Relaxed structures from a DFT study of an adlayer of NH on Hf/N-terminated HfN(100)

They can include metastable forms and reference structures, such as a clean host or a free molecule. Learned potentials proposed many of the starting structures, and made any amorphous part.

A slab (HHf40N41), relaxed in rev-vdW-DF2 with the first 40 atoms held:
82
Lattice="10.1277 0 0 0 10.1277 0 0 0 22.5" pbc="T T F"
N 0.01 0 6
Hf 5.074 0 6
N 3.048 1.013 6
Hf 8.112 1.013 6
Hf 1.023 2.026 6
N 6.087 2.026 6
Hf 4.061 3.038 6
N 9.125 3.038 6
N 2.035 4.051 6
Hf 7.099 4.051 6
Hf 0.01 5.064 6
N 5.074 5.064 6
Hf 3.048 6.077 6
N 8.112 6.077 6
N 1.023 7.089 6
Hf 6.087 7.089 6
N 4.061 8.102 6
Hf 9.125 8.102 6
Hf 2.035 9.115 6
N 7.099 9.115 6
Hf 0.01 0 8.265
N 5.074 0 8.265
Hf 3.048 1.013 8.265
N 8.112 1.013 8.265
N 1.023 2.026 8.265
Hf 6.087 2.026 8.265
N 4.061 3.038 8.265
Hf 9.125 3.038 8.265
Hf 2.035 4.051 8.265
N 7.099 4.051 8.265
N 0.01 5.064 8.265
Hf 5.074 5.064 8.265
N 3.048 6.077 8.265
Hf 8.112 6.077 8.265
Hf 1.023 7.089 8.265
N 6.087 7.089 8.265
Hf 4.061 8.102 8.265
N 9.125 8.102 8.265
N 2.035 9.115 8.265
Hf 7.099 9.115 8.265
Hf 5.055 0.014 10.543
Hf 8.13 0.998 10.54
Hf 1.032 1.991 10.499
Hf 4.045 3.01 10.537
Hf 7.08 4.051 10.53
Hf 0 5.066 10.508
N 5.062 5.056 10.546
Hf 3.058 6.072 10.507
N 8.124 6.083 10.545
Hf 6.107 7.091 10.527
Hf 9.14 8.132 10.54
Hf 2.027 9.148 10.517
N 0.014 0.006 10.628
N 3.044 1.008 10.627
N 6.091 2.026 10.574
N 9.12 3.039 10.556
N 2.031 4.047 10.554
N 1.027 7.091 10.555
N 4.066 8.1 10.557
N 7.094 9.116 10.574
Hf 6.069 2.032 12.728
N 0.977 2.154 12.652
Hf 9.106 3.067 12.694
Hf 2.03 4.066 12.69
Hf 5.087 5.065 12.701
Hf 8.099 6.069 12.7
Hf 1.024 7.067 12.692
Hf 4.083 8.071 12.697
N 2.091 8.958 12.676
Hf 7.12 9.111 12.727
N 0.007 5.064 12.838
N 3.053 6.07 12.836
N 5.049 0.002 12.86
N 8.127 1.013 12.856
N 4.037 3.02 12.851
N 7.089 4.045 12.864
N 6.1 7.093 12.862
N 9.153 8.129 12.856
Hf 0.102 0.052 12.978
Hf 2.947 0.99 12.978
N 1.514 0.551 14.518
H 1.781 9.874 15.111

A slab (HHf40N41), relaxed in rev-vdW-DF2 with the first 40 atoms held:
82
Lattice="10.1277 0 0 0 10.1277 0 0 0 22.5" pbc="T T F"
N 0.01 0 6
Hf 5.074 0 6
N 3.048 1.013 6
Hf 8.112 1.013 6
Hf 1.023 2.026 6
N 6.087 2.026 6
Hf 4.061 3.038 6
N 9.125 3.038 6
N 2.035 4.051 6
Hf 7.099 4.051 6
Hf 0.01 5.064 6
N 5.074 5.064 6
Hf 3.048 6.077 6
N 8.112 6.077 6
N 1.023 7.089 6
Hf 6.087 7.089 6
N 4.061 8.102 6
Hf 9.125 8.102 6
Hf 2.035 9.115 6
N 7.099 9.115 6
Hf 0.01 0 8.265
N 5.074 0 8.265
Hf 3.048 1.013 8.265
N 8.112 1.013 8.265
N 1.023 2.026 8.265
Hf 6.087 2.026 8.265
N 4.061 3.038 8.265
Hf 9.125 3.038 8.265
Hf 2.035 4.051 8.265
N 7.099 4.051 8.265
N 0.01 5.064 8.265
Hf 5.074 5.064 8.265
N 3.048 6.077 8.265
Hf 8.112 6.077 8.265
Hf 1.023 7.089 8.265
N 6.087 7.089 8.265
Hf 4.061 8.102 8.265
N 9.125 8.102 8.265
N 2.035 9.115 8.265
Hf 7.099 9.115 8.265
Hf 5.073 0 10.527
Hf 8.149 0.992 10.524
Hf 1.002 1.99 10.525
Hf 4.053 3.04 10.528
Hf 7.096 4.045 10.527
Hf 0.01 5.064 10.527
N 5.074 5.064 10.543
Hf 3.052 6.082 10.527
Hf 6.095 7.087 10.527
Hf 9.145 8.137 10.523
Hf 1.999 9.134 10.524
N 0.01 0.001 10.563
N 3.045 1.012 10.566
N 6.095 2.019 10.566
N 9.124 3.036 10.566
N 2.029 4.043 10.566
N 8.119 6.085 10.567
N 1.023 7.092 10.567
N 4.053 8.109 10.566
N 7.102 9.115 10.566
Hf 3.05 1.017 12.715
Hf 6.075 2.032 12.71
Hf 9.123 3.038 12.715
Hf 2.043 4.062 12.709
Hf 5.073 5.064 12.707
Hf 8.104 6.067 12.71
Hf 1.028 7.088 12.716
Hf 4.072 8.096 12.709
Hf 7.098 9.112 12.716
N 5.074 0 12.849
N 8.095 1.024 12.783
N 1.032 2.043 12.783
N 0.01 5.064 12.849
N 9.114 8.083 12.783
N 2.053 9.104 12.783
N 4.051 3.038 12.857
N 7.1 4.041 12.855
N 3.048 6.088 12.856
N 6.097 7.089 12.857
Hf 0.01 -0.001 13.26
N 0.01 10.126 15.123
H 0.009 0.001 16.141

A slab (H4Hf40N44), relaxed in rev-vdW-DF2 with the first 40 atoms held:
88
Lattice="10.1277 0 0 0 10.1277 0 0 0 22.5" pbc="T T F"
N 0.01 0 6
Hf 5.074 0 6
N 3.048 1.013 6
Hf 8.112 1.013 6
Hf 1.023 2.026 6
N 6.087 2.026 6
Hf 4.061 3.038 6
N 9.125 3.038 6
N 2.035 4.051 6
Hf 7.099 4.051 6
Hf 0.01 5.064 6
N 5.074 5.064 6
Hf 3.048 6.077 6
N 8.112 6.077 6
N 1.023 7.089 6
Hf 6.087 7.089 6
N 4.061 8.102 6
Hf 9.125 8.102 6
Hf 2.035 9.115 6
N 7.099 9.115 6
Hf 0.01 0 8.265
N 5.074 0 8.265
Hf 3.048 1.013 8.265
N 8.112 1.013 8.265
N 1.023 2.026 8.265
Hf 6.087 2.026 8.265
N 4.061 3.038 8.265
Hf 9.125 3.038 8.265
Hf 2.035 4.051 8.265
N 7.099 4.051 8.265
N 0.01 5.064 8.265
Hf 5.074 5.064 8.265
N 3.048 6.077 8.265
Hf 8.112 6.077 8.265
Hf 1.023 7.089 8.265
N 6.087 7.089 8.265
Hf 4.061 8.102 8.265
N 9.125 8.102 8.265
N 2.035 9.115 8.265
Hf 7.099 9.115 8.265
Hf 5.05 0.05 10.5
Hf 8.142 1.004 10.518
Hf 1.04 1.959 10.504
Hf 4.095 3.06 10.523
Hf 7.053 4.057 10.493
Hf 10.114 5.114 10.5
Hf 3.078 6.067 10.518
Hf 6.104 7.023 10.504
Hf 9.159 8.124 10.523
Hf 1.989 9.12 10.493
N 0.008 0.003 10.572
N 3.052 1.012 10.618
N 6.092 2.017 10.634
N 9.138 3.043 10.601
N 2.028 4.057 10.611
N 5.072 5.067 10.573
N 8.116 6.075 10.618
N 1.028 7.081 10.634
N 4.074 8.107 10.601
N 7.092 9.121 10.611
N 7.171 4.013 12.61
N 2.107 9.077 12.61
N 1.008 2.104 12.673
N 3.977 3.027 12.693
Hf 9.15 3 12.699
Hf 2.07 4.078 12.709
N 6.072 7.168 12.673
Hf 4.086 8.064 12.699
N 9.041 8.091 12.693
Hf 7.134 9.142 12.709
N 5.064 0.005 12.841
N 0 5.069 12.841
N 8.129 1.021 12.873
N 3.065 6.085 12.873
Hf 2.998 1.016 13.014
Hf 6.054 2.051 13.012
Hf 8.061 6.079 13.014
Hf 0.99 7.115 13.012
Hf 5.364 4.905 13.526
Hf 0.302 9.969 13.527
N 1.815 0.717 14.714
N 5.598 3.16 14.717
N 6.878 5.781 14.713
N 0.534 8.223 14.717
H 2.159 0.22 15.545
H 6.211 3.211 15.54
H 7.222 5.283 15.545
H 1.148 8.273 15.541

A slab (H4Hf40N44), relaxed in rev-vdW-DF2 with the first 40 atoms held:
88
Lattice="10.1277 0 0 0 10.1277 0 0 0 22.5" pbc="T T F"
N 0.01 0 6
Hf 5.074 0 6
N 3.048 1.013 6
Hf 8.112 1.013 6
Hf 1.023 2.026 6
N 6.087 2.026 6
Hf 4.061 3.038 6
N 9.125 3.038 6
N 2.035 4.051 6
Hf 7.099 4.051 6
Hf 0.01 5.064 6
N 5.074 5.064 6
Hf 3.048 6.077 6
N 8.112 6.077 6
N 1.023 7.089 6
Hf 6.087 7.089 6
N 4.061 8.102 6
Hf 9.125 8.102 6
Hf 2.035 9.115 6
N 7.099 9.115 6
Hf 0.01 0 8.265
N 5.074 0 8.265
Hf 3.048 1.013 8.265
N 8.112 1.013 8.265
N 1.023 2.026 8.265
Hf 6.087 2.026 8.265
N 4.061 3.038 8.265
Hf 9.125 3.038 8.265
Hf 2.035 4.051 8.265
N 7.099 4.051 8.265
N 0.01 5.064 8.265
Hf 5.074 5.064 8.265
N 3.048 6.077 8.265
Hf 8.112 6.077 8.265
Hf 1.023 7.089 8.265
N 6.087 7.089 8.265
Hf 4.061 8.102 8.265
N 9.125 8.102 8.265
N 2.035 9.115 8.265
Hf 7.099 9.115 8.265
Hf 8.17 1.064 10.509
Hf 0.995 2.045 10.496
N 9.136 3.042 10.538
Hf 4.066 3.115 10.52
Hf 7.122 4.074 10.547
Hf 10.116 5.008 10.535
Hf 3.088 6.064 10.531
Hf 6.06 7.028 10.489
Hf 9.111 8.095 10.499
Hf 2.023 9.118 10.506
Hf 5.055 10.097 10.499
N 3.06 1.029 10.612
N 6.081 2.022 10.615
N 2.038 4.055 10.625
N 5.079 5.06 10.565
N 8.112 6.074 10.617
N 1.02 7.089 10.608
N 4.045 8.104 10.625
N 7.098 9.122 10.588
N 0.004 10.116 10.625
N 1.089 2 12.607
N 6.116 7.131 12.601
Hf 3.064 0.991 12.715
N 8.046 0.991 12.689
Hf 6.128 2.089 12.712
N 7.127 3.968 12.709
N 10.119 5.143 12.708
N 2.969 6.062 12.71
Hf 1.001 7.104 12.714
Hf 7.078 9.111 12.689
N 9.097 8.088 12.835
N 2.021 9.133 12.848
N 5.081 10.11 12.829
N 4.072 3.059 12.899
Hf 10.099 0.018 13.003
Hf 2.077 4.074 12.995
Hf 8.103 5.996 12.987
Hf 4.041 8.07 13.015
Hf 9.513 2.882 13.625
Hf 5.238 5.38 13.57
N 9.701 1.104 14.748
N 0.941 3.745 14.73
N 7.002 5.585 14.729
N 4.391 6.944 14.734
H 1.313 3.245 15.548
H 7.003 6.207 15.548
H 0.16 1.095 15.591
H 4.915 7.281 15.551

A slab (H4Hf40N44), relaxed in rev-vdW-DF2 with the first 40 atoms held:
88
Lattice="10.1277 0 0 0 10.1277 0 0 0 22.5" pbc="T T F"
N 0.01 0 6
Hf 5.074 0 6
N 3.048 1.013 6
Hf 8.112 1.013 6
Hf 1.023 2.026 6
N 6.087 2.026 6
Hf 4.061 3.038 6
N 9.125 3.038 6
N 2.035 4.051 6
Hf 7.099 4.051 6
Hf 0.01 5.064 6
N 5.074 5.064 6
Hf 3.048 6.077 6
N 8.112 6.077 6
N 1.023 7.089 6
Hf 6.087 7.089 6
N 4.061 8.102 6
Hf 9.125 8.102 6
Hf 2.035 9.115 6
N 7.099 9.115 6
Hf 0.01 0 8.265
N 5.074 0 8.265
Hf 3.048 1.013 8.265
N 8.112 1.013 8.265
N 1.023 2.026 8.265
Hf 6.087 2.026 8.265
N 4.061 3.038 8.265
Hf 9.125 3.038 8.265
Hf 2.035 4.051 8.265
N 7.099 4.051 8.265
N 0.01 5.064 8.265
Hf 5.074 5.064 8.265
N 3.048 6.077 8.265
Hf 8.112 6.077 8.265
Hf 1.023 7.089 8.265
N 6.087 7.089 8.265
Hf 4.061 8.102 8.265
N 9.125 8.102 8.265
N 2.035 9.115 8.265
Hf 7.099 9.115 8.265
Hf 8.091 0.947 10.496
Hf 0.997 1.984 10.498
Hf 4.06 3.038 10.491
Hf 7.125 4.09 10.497
Hf 0.033 5.133 10.487
Hf 3.053 6.153 10.529
Hf 9.124 8.102 10.533
Hf 5.069 10.05 10.528
N 10.121 0.002 10.618
N 3.04 0.995 10.584
N 6.084 2.018 10.57
N 9.125 3.039 10.569
N 2.036 4.057 10.569
N 5.082 5.083 10.589
N 8.129 6.074 10.615
N 1.033 7.093 10.59
Hf 6.112 7.134 10.567
N 4.062 8.1 10.627
Hf 2.013 9.066 10.566
N 7.088 9.113 10.604
N 9.12 8.12 12.617
N 5.03 0.09 12.711
Hf 3.01 1.03 12.695
N 8.026 1.108 12.678
Hf 6.058 2.051 12.668
Hf 9.124 3.037 12.675
Hf 2.061 4.022 12.668
N 0.095 4.985 12.656
Hf 5.113 5.044 12.7
N 3.081 5.983 12.716
N 0.969 2.005 12.834
N 4.061 3.039 12.829
N 7.145 4.061 12.826
N 6.168 6.987 12.79
N 1.977 9.212 12.778
Hf 8.273 6.091 13.013
Hf 9.992 10.08 13.011
Hf 7.07 9.135 13.404
Hf 1.057 7.038 13.451
Hf 4.056 8.111 13.457
N 9.519 6.438 14.651
N 8.771 9.618 14.658
N 2.599 7.47 14.808
N 5.549 8.769 14.794
H 9.244 7.233 15.255
H 8.574 0.177 15.404
H 5.739 8.208 15.636
H 2.424 7.957 15.696

A slab (H6Hf40N46), relaxed in rev-vdW-DF2 with the first 40 atoms held:
92
Lattice="10.1277 0 0 0 10.1277 0 0 0 22.5" pbc="T T F"
N 0.01 0 6
Hf 5.074 0 6
N 3.048 1.013 6
Hf 8.112 1.013 6
Hf 1.023 2.026 6
N 6.087 2.026 6
Hf 4.061 3.038 6
N 9.125 3.038 6
N 2.035 4.051 6
Hf 7.099 4.051 6
Hf 0.01 5.064 6
N 5.074 5.064 6
Hf 3.048 6.077 6
N 8.112 6.077 6
N 1.023 7.089 6
Hf 6.087 7.089 6
N 4.061 8.102 6
Hf 9.125 8.102 6
Hf 2.035 9.115 6
N 7.099 9.115 6
Hf 0.01 0 8.265
N 5.074 0 8.265
Hf 3.048 1.013 8.265
N 8.112 1.013 8.265
N 1.023 2.026 8.265
Hf 6.087 2.026 8.265
N 4.061 3.038 8.265
Hf 9.125 3.038 8.265
Hf 2.035 4.051 8.265
N 7.099 4.051 8.265
N 0.01 5.064 8.265
Hf 5.074 5.064 8.265
N 3.048 6.077 8.265
Hf 8.112 6.077 8.265
Hf 1.023 7.089 8.265
N 6.087 7.089 8.265
Hf 4.061 8.102 8.265
N 9.125 8.102 8.265
N 2.035 9.115 8.265
Hf 7.099 9.115 8.265
Hf 5.072 0.003 10.521
Hf 1.012 2.06 10.516
Hf 4.072 3.003 10.524
Hf 0.009 5.067 10.522
Hf 6.075 7.123 10.515
Hf 9.136 8.067 10.525
N 0.008 0 10.6
N 3.05 1.021 10.61
Hf 8.053 1.039 10.552
N 6.088 2.041 10.591
N 9.123 3.021 10.581
N 2.035 4.047 10.616
Hf 7.161 4.023 10.552
N 5.072 5.064 10.599
Hf 2.989 6.102 10.552
N 8.114 6.084 10.61
N 1.024 7.104 10.591
N 4.059 8.085 10.581
Hf 2.097 9.087 10.552
N 7.099 9.111 10.616
N 5.06 0.003 12.606
N 10.124 5.066 12.606
Hf 0.016 0.003 12.679
N 1.047 1.93 12.676
N 4.04 3.146 12.702
N 7.089 4.131 12.746
Hf 5.079 5.067 12.679
N 6.112 6.993 12.676
N 9.105 8.209 12.702
N 2.026 9.195 12.746
N 8.113 0.922 12.783
N 3.05 5.986 12.783
Hf 3.213 1.039 13.026
Hf 1.895 4.001 12.991
Hf 8.276 6.102 13.026
Hf 6.958 9.065 12.99
Hf 6.127 2.065 13.47
Hf 9.133 3.027 13.496
Hf 1.062 7.128 13.47
Hf 4.067 8.091 13.495
N 4.474 1.391 14.665
N 0.719 3.515 14.66
N 9.536 6.453 14.665
N 5.782 8.58 14.658
N 7.575 2.65 14.853
N 2.51 7.714 14.852
H 0.48 4.295 15.299
H 5.544 9.361 15.296
H 4.158 2.023 15.418
H 9.222 7.084 15.419
H 7.734 2.15 15.737
H 2.671 7.214 15.737

A slab (H6Hf40N46), relaxed in rev-vdW-DF2 with the first 40 atoms held:
92
Lattice="10.1277 0 0 0 10.1277 0 0 0 22.5" pbc="T T F"
N 0.01 0 6
Hf 5.074 0 6
N 3.048 1.013 6
Hf 8.112 1.013 6
Hf 1.023 2.026 6
N 6.087 2.026 6
Hf 4.061 3.038 6
N 9.125 3.038 6
N 2.035 4.051 6
Hf 7.099 4.051 6
Hf 0.01 5.064 6
N 5.074 5.064 6
Hf 3.048 6.077 6
N 8.112 6.077 6
N 1.023 7.089 6
Hf 6.087 7.089 6
N 4.061 8.102 6
Hf 9.125 8.102 6
Hf 2.035 9.115 6
N 7.099 9.115 6
Hf 0.01 0 8.265
N 5.074 0 8.265
Hf 3.048 1.013 8.265
N 8.112 1.013 8.265
N 1.023 2.026 8.265
Hf 6.087 2.026 8.265
N 4.061 3.038 8.265
Hf 9.125 3.038 8.265
Hf 2.035 4.051 8.265
N 7.099 4.051 8.265
N 0.01 5.064 8.265
Hf 5.074 5.064 8.265
N 3.048 6.077 8.265
Hf 8.112 6.077 8.265
Hf 1.023 7.089 8.265
N 6.087 7.089 8.265
Hf 4.061 8.102 8.265
N 9.125 8.102 8.265
N 2.035 9.115 8.265
Hf 7.099 9.115 8.265
Hf 8.126 0.991 10.518
Hf 4.075 3.015 10.51
N 9.153 3.064 10.534
Hf 7.153 4.014 10.482
N 8.111 6.072 10.545
N 1.015 7.094 10.515
Hf 6.063 7.157 10.52
N 4.051 8.114 10.541
Hf 9.132 8.115 10.528
N 7.094 9.12 10.498
Hf 0.966 1.996 10.563
N 6.108 2.03 10.617
N 2.037 4.041 10.643
Hf 0.038 5.094 10.555
N 5.07 5.063 10.6
Hf 3.002 6.132 10.556
Hf 2.007 9.052 10.646
N 0.009 10.104 10.568
Hf 5.128 10.098 10.582
N 3.055 0.986 10.665
N 8.287 1.221 12.567
N 7.095 4.102 12.627
N 8.934 8.041 12.604
N 1.082 2.019 12.721
Hf 5.083 5.052 12.682
N 10.102 5.062 12.732
N 6.127 6.93 12.711
N 5.173 0.215 12.779
Hf 3.055 0.972 12.756
N 3.1 5.911 12.816
Hf 8.087 6.115 12.804
N 1.976 9.283 12.841
N 4.084 3.049 12.853
Hf 2.037 3.963 12.873
Hf 6.338 2.053 13.028
Hf 9.537 9.788 13.267
Hf 9.159 3.038 13.363
Hf 6.256 8.785 13.722
Hf 2.918 7.72 13.857
N 7.624 2.455 14.695
Hf 0.258 5.717 14.722
N 7.99 9.504 14.674
N 0.816 3.757 14.829
N 8.418 5.842 14.91
N 4.635 8.303 14.896
H 7.829 0.24 15.221
N 1.549 7.243 15.27
H 7.371 3.18 15.384
H 1.124 3.083 15.534
H 7.702 5.993 15.623
H 4.593 8.369 15.918
H 1.33 7.917 16.013

A slab (H6Hf40N46), relaxed in rev-vdW-DF2 with the first 40 atoms held:
92
Lattice="10.1277 0 0 0 10.1277 0 0 0 22.5" pbc="T T F"
N 0.01 0 6
Hf 5.074 0 6
N 3.048 1.013 6
Hf 8.112 1.013 6
Hf 1.023 2.026 6
N 6.087 2.026 6
Hf 4.061 3.038 6
N 9.125 3.038 6
N 2.035 4.051 6
Hf 7.099 4.051 6
Hf 0.01 5.064 6
N 5.074 5.064 6
Hf 3.048 6.077 6
N 8.112 6.077 6
N 1.023 7.089 6
Hf 6.087 7.089 6
N 4.061 8.102 6
Hf 9.125 8.102 6
Hf 2.035 9.115 6
N 7.099 9.115 6
Hf 0.01 0 8.265
N 5.074 0 8.265
Hf 3.048 1.013 8.265
N 8.112 1.013 8.265
N 1.023 2.026 8.265
Hf 6.087 2.026 8.265
N 4.061 3.038 8.265
Hf 9.125 3.038 8.265
Hf 2.035 4.051 8.265
N 7.099 4.051 8.265
N 0.01 5.064 8.265
Hf 5.074 5.064 8.265
N 3.048 6.077 8.265
Hf 8.112 6.077 8.265
Hf 1.023 7.089 8.265
N 6.087 7.089 8.265
Hf 4.061 8.102 8.265
N 9.125 8.102 8.265
N 2.035 9.115 8.265
Hf 7.099 9.115 8.265
N 3.033 0.998 10.495
Hf 8.077 0.967 10.527
Hf 1.063 1.997 10.486
Hf 4.053 3.039 10.544
Hf 7.037 4.084 10.505
Hf 0.063 5.116 10.517
N 5.076 5.065 10.488
Hf 9.138 8.117 10.536
N 10.124 0.002 10.62
N 6.08 2.026 10.612
N 9.123 3.046 10.622
N 2.037 4.051 10.593
Hf 3.103 6.078 10.585
N 8.137 6.08 10.631
N 1.034 7.101 10.641
Hf 6.073 7.079 10.61
N 4.071 8.1 10.608
Hf 2.053 9.111 10.567
Hf 5.022 10.118 10.572
N 7.09 9.112 10.681
N 0.956 2.066 12.595
N 3.961 2.88 12.598
N 7.147 4.034 12.65
N 2.041 9.167 12.647
N 5.009 0.084 12.72
Hf 9.139 3.032 12.693
N 3.024 6.025 12.68
N 6.147 7.013 12.688
N 8.105 1.02 12.836
N 0.057 5.055 12.843
Hf 8.235 6.149 12.945
N 9.145 8.122 12.881
Hf 0.007 0.008 13.025
Hf 5.953 2.015 12.951
Hf 2.186 4.023 13.001
Hf 1.262 7.156 13.147
Hf 6.965 9.088 13.104
Hf 4.119 8.088 13.365
Hf 2.721 1.153 13.541
Hf 5.81 4.876 13.985
N 1.106 0.331 14.735
N 2.508 2.914 14.736
N 2.585 7.498 14.716
N 5.662 8.73 14.689
N 5.813 3.006 14.786
N 7.387 5.801 14.852
H 5.973 8.02 15.373
H 2.325 8.246 15.382
H 5.169 2.691 15.523
H 0.786 0.852 15.561
H 1.897 2.92 15.563
H 7.896 5.441 15.666

A slab (H6Hf40N46), relaxed in rev-vdW-DF2 with the first 40 atoms held:
92
Lattice="10.1277 0 0 0 10.1277 0 0 0 22.5" pbc="T T F"
N 0.01 0 6
Hf 5.074 0 6
N 3.048 1.013 6
Hf 8.112 1.013 6
Hf 1.023 2.026 6
N 6.087 2.026 6
Hf 4.061 3.038 6
N 9.125 3.038 6
N 2.035 4.051 6
Hf 7.099 4.051 6
Hf 0.01 5.064 6
N 5.074 5.064 6
Hf 3.048 6.077 6
N 8.112 6.077 6
N 1.023 7.089 6
Hf 6.087 7.089 6
N 4.061 8.102 6
Hf 9.125 8.102 6
Hf 2.035 9.115 6
N 7.099 9.115 6
Hf 0.01 0 8.265
N 5.074 0 8.265
Hf 3.048 1.013 8.265
N 8.112 1.013 8.265
N 1.023 2.026 8.265
Hf 6.087 2.026 8.265
N 4.061 3.038 8.265
Hf 9.125 3.038 8.265
Hf 2.035 4.051 8.265
N 7.099 4.051 8.265
N 0.01 5.064 8.265
Hf 5.074 5.064 8.265
N 3.048 6.077 8.265
Hf 8.112 6.077 8.265
Hf 1.023 7.089 8.265
N 6.087 7.089 8.265
Hf 4.061 8.102 8.265
N 9.125 8.102 8.265
N 2.035 9.115 8.265
Hf 7.099 9.115 8.265
N 3.039 1.006 10.493
Hf 8.077 0.994 10.525
Hf 1.077 2.009 10.477
Hf 7.028 4.067 10.532
Hf 0.047 5.12 10.513
N 5.079 5.064 10.51
Hf 9.131 8.12 10.528
Hf 2.034 9.118 10.525
Hf 5.029 0.018 10.592
N 10.126 0.01 10.579
N 6.088 2.011 10.605
Hf 4.09 3.016 10.617
N 9.13 3.062 10.6
N 2.043 4.041 10.591
Hf 3.089 6.041 10.555
Hf 6.077 7.077 10.609
N 4.055 8.088 10.634
N 8.122 6.09 10.665
N 1.023 7.1 10.653
N 7.094 9.121 10.667
N 0.981 2.074 12.585
N 3.008 5.996 12.633
N 1.994 9.201 12.588
N 8.215 1.092 12.704
N 4.011 2.859 12.668
Hf 9.149 3.047 12.672
N 7.144 4 12.68
N 4.901 10.074 12.724
N 6.073 7.184 12.771
N 0.053 5.081 12.862
N 9.148 8.14 12.873
Hf 0.057 0.019 13
Hf 2.178 4.007 13.016
Hf 8.221 6.155 12.989
Hf 4.007 8.059 12.994
Hf 1.201 7.138 13.084
Hf 7.065 9.15 13.055
Hf 6.047 1.843 13.323
Hf 2.743 1.146 13.543
Hf 5.736 4.856 13.937
N 2.654 7.593 14.562
N 6.56 0.199 14.651
N 1.123 0.323 14.732
N 2.476 2.91 14.747
N 7.295 5.854 14.826
N 5.829 3.138 14.952
H 2.358 8.403 15.138
H 7.221 0.456 15.4
H 0.815 0.836 15.567
H 1.854 2.892 15.566
H 7.744 5.472 15.665
H 5.45 2.793 15.836

A slab (H7Hf40N47), relaxed in rev-vdW-DF2 with the first 40 atoms held:
94
Lattice="10.1277 0 0 0 10.1277 0 0 0 22.5" pbc="T T F"
N 0.01 0 6
Hf 5.074 0 6
N 3.048 1.013 6
Hf 8.112 1.013 6
Hf 1.023 2.026 6
N 6.087 2.026 6
Hf 4.061 3.038 6
N 9.125 3.038 6
N 2.035 4.051 6
Hf 7.099 4.051 6
Hf 0.01 5.064 6
N 5.074 5.064 6
Hf 3.048 6.077 6
N 8.112 6.077 6
N 1.023 7.089 6
Hf 6.087 7.089 6
N 4.061 8.102 6
Hf 9.125 8.102 6
Hf 2.035 9.115 6
N 7.099 9.115 6
Hf 0.01 0 8.265
N 5.074 0 8.265
Hf 3.048 1.013 8.265
N 8.112 1.013 8.265
N 1.023 2.026 8.265
Hf 6.087 2.026 8.265
N 4.061 3.038 8.265
Hf 9.125 3.038 8.265
Hf 2.035 4.051 8.265
N 7.099 4.051 8.265
N 0.01 5.064 8.265
Hf 5.074 5.064 8.265
N 3.048 6.077 8.265
Hf 8.112 6.077 8.265
Hf 1.023 7.089 8.265
N 6.087 7.089 8.265
Hf 4.061 8.102 8.265
N 9.125 8.102 8.265
N 2.035 9.115 8.265
Hf 7.099 9.115 8.265
N 0.008 -0.001 10.482
N 5.077 5.065 10.491
Hf 3.083 6.056 10.513
Hf 2.002 9.131 10.53
Hf 5.069 10.089 10.548
N 3.039 1.007 10.575
Hf 8.149 0.993 10.573
Hf 1.014 2.017 10.585
N 6.076 2.008 10.61
Hf 4.05 3.041 10.569
N 9.125 3.062 10.618
N 2.041 4.047 10.588
Hf 7.051 4.074 10.579
Hf 0.035 5.09 10.567
N 8.097 6.066 10.611
N 1.009 7.105 10.588
Hf 6.09 7.098 10.643
N 4.073 8.093 10.628
Hf 9.128 8.108 10.6
N 7.117 9.122 10.596
N 2.904 6.141 12.536
N 2.133 9.117 12.569
N 8.079 1.061 12.704
N 0.972 2.044 12.717
N 4.027 2.869 12.715
N 7.096 4.043 12.721
N 9.098 7.881 12.722
N 0.037 5.109 12.819
N 6.17 7.324 12.769
N 5.019 10.081 12.835
Hf 6.008 1.856 12.908
Hf 9.211 3.187 12.938
Hf 4.013 7.979 13.042
Hf 2.841 0.902 13.089
Hf 7.942 6.067 13.08
Hf 1.107 7.217 13.05
Hf 2.449 4.208 13.192
Hf 7.446 9.181 13.178
Hf 10.04 0.792 14.389
Hf 5.668 4.34 14.474
N 2.536 7.551 14.581
N 3.608 4.651 14.809
N 1.934 0.643 14.938
N 5.994 2.427 14.928
N 9.446 2.596 14.941
N 8.448 9.595 14.932
N 7.212 5.614 14.993
H 3.303 5.564 15.203
H 2.349 8.386 15.167
H 6.683 1.927 15.503
H 8.916 3.066 15.678
H 8.555 8.937 15.714
H 2.301 1.079 15.794
H 7.276 6.24 15.804
